Relaxed surfaces of RuIrTe4 (P21/c)

Miller indices refer to the conventional cell with roughly a = 6.4 Å, b = 6.4 Å, c = 6.4 Å, beta = 90.1°. A slab's termination, or an adsorbate's site, needn't be the most stable one. Unless it was free, the lattice is the bulk crystal's, which may come from another functional.

A (010) slab (4 Ir, 4 Ru and 16 Te atoms), relaxed in r2SCAN+rVV10:
24
Lattice="6.4319 0 0 0.0205 6.4377 0 0 0 25.7772" pbc="T T F"
Te 0.927 4.071 7.209
Te 4.167 5.506 7.22
Ir 3.23 3.273 8.221
Ru 6.429 6.359 8.207
Te 2.415 0.815 8.741
Te 5.643 2.385 8.793
Te 2.345 4.059 10.488
Te 5.607 5.616 10.458
Ir 3.17 0.014 11.27
Ru 6.406 3.249 11.284
Te 0.778 0.855 12.105
Te 4.029 2.424 12.099
Te 0.788 4.074 13.672
Te 4.04 5.643 13.679
Ru 6.395 0.03 14.493
Ir 3.18 3.233 14.507
Te 2.335 0.84 15.289
Te 5.597 2.397 15.319
Te 2.425 4.034 17.036
Te 5.653 5.604 16.984
Ir 3.22 0.055 17.556
Ru 6.418 3.14 17.571
Te 0.917 0.853 18.568
Te 4.157 2.287 18.557

A (001) slab (4 Ir, 4 Ru and 16 Te atoms), relaxed in r2SCAN+rVV10:
24
Lattice="6.4319 0 0 0 6.4384 0 0 0 25.7724" pbc="T T F"
Te 2.342 2.293 7.222
Te 0.908 5.51 7.208
Ru 0.064 3.244 8.202
Ir 3.143 6.429 8.225
Te 5.607 0.797 8.766
Te 4.038 4.024 8.761
Te 2.345 0.864 10.495
Te 0.789 4.088 10.45
Ru 6.418 0.041 11.272
Ir 3.184 3.265 11.276
Te 5.599 2.422 12.107
Te 4.034 5.655 12.091
Te 2.347 2.436 13.681
Te 0.782 5.641 13.666
Ir 3.197 0.045 14.497
Ru 6.395 3.26 14.501
Te 5.592 0.869 15.322
Te 4.036 4.083 15.277
Te 2.342 0.805 17.012
Te 0.773 4.017 17.006
Ir 3.238 3.21 17.548
Ru 6.316 0.025 17.57
Te 5.472 2.291 18.564
Te 4.039 5.512 18.55

A (100) slab (4 Ir, 4 Ru and 16 Te atoms), relaxed in r2SCAN+rVV10 with the first 12 atoms held:
24
Lattice="6.4384 0 0 0 6.4377 0 0 0 25.7547" pbc="T T F"
Te 2.369 0.83 10.469
Te 0.85 4.049 10.469
Ru 3.219 3.198 11.291
Ru 0 6.417 11.291
Te 5.589 2.348 12.113
Te 4.069 5.567 12.113
Te 2.381 2.351 13.642
Te 0.838 5.57 13.642
Ir 0 3.188 14.507
Ir 3.219 6.407 14.507
Te 5.6 0.806 15.372
Te 4.057 4.025 15.372
Te 2.312 2.209 7.174
Te 0.907 5.427 7.174
Ir 0.077 3.14 8.203
Ir 3.142 6.359 8.203
Te 5.613 0.713 8.775
Te 4.044 3.932 8.775
Te 2.386 0.778 17.018
Te 0.833 3.997 17.018
Ru 3.283 3.201 17.586
Ru 6.375 6.42 17.586
Te 5.564 2.269 18.556
Te 4.094 5.488 18.556

A (10-1) slab (6 Ir, 6 Ru and 24 Te atoms), relaxed in r2SCAN+rVV10:
36
Lattice="6.4384 0 0 0 9.0857 0 0 0 28.0052" pbc="T T F"
Te 6.015 2.247 7.222
Te 2.445 3.369 8.267
Te 4.135 5.674 8.326
Ru 6.371 0.089 8.533
Ir 0.052 4.496 8.563
Te 0.884 6.865 9.317
Te 3.901 9.07 9.251
Te 0.757 1.098 10.618
Ir 3.16 2.253 10.624
Ru 3.216 6.814 10.609
Te 5.556 3.42 10.652
Te 2.339 4.564 11.677
Te 5.609 6.804 11.701
Te 2.379 7.915 12.818
Te 3.998 1.149 12.879
Ru 6.391 4.542 12.875
Ir 6.407 9.066 12.897
Te 0.775 2.287 14.01
Te 3.994 4.517 13.995
Ru 3.172 2.261 15.13
Te 0.778 5.655 15.126
Ir 3.187 6.823 15.108
Te 5.598 7.975 15.187
Te 2.39 -0.001 16.305
Te 5.558 2.24 16.328
Te 2.336 3.384 17.353
Ir 6.38 4.551 17.381
Te 3.977 5.706 17.387
Ru 6.435 9.076 17.396
Te 4.103 9.025 18.688
Te 0.682 6.82 18.754
Ir 3.271 2.307 19.442
Ru 3.152 6.715 19.472
Te 0.916 1.13 19.679
Te 5.664 3.435 19.738
Te 2.796 4.557 20.784
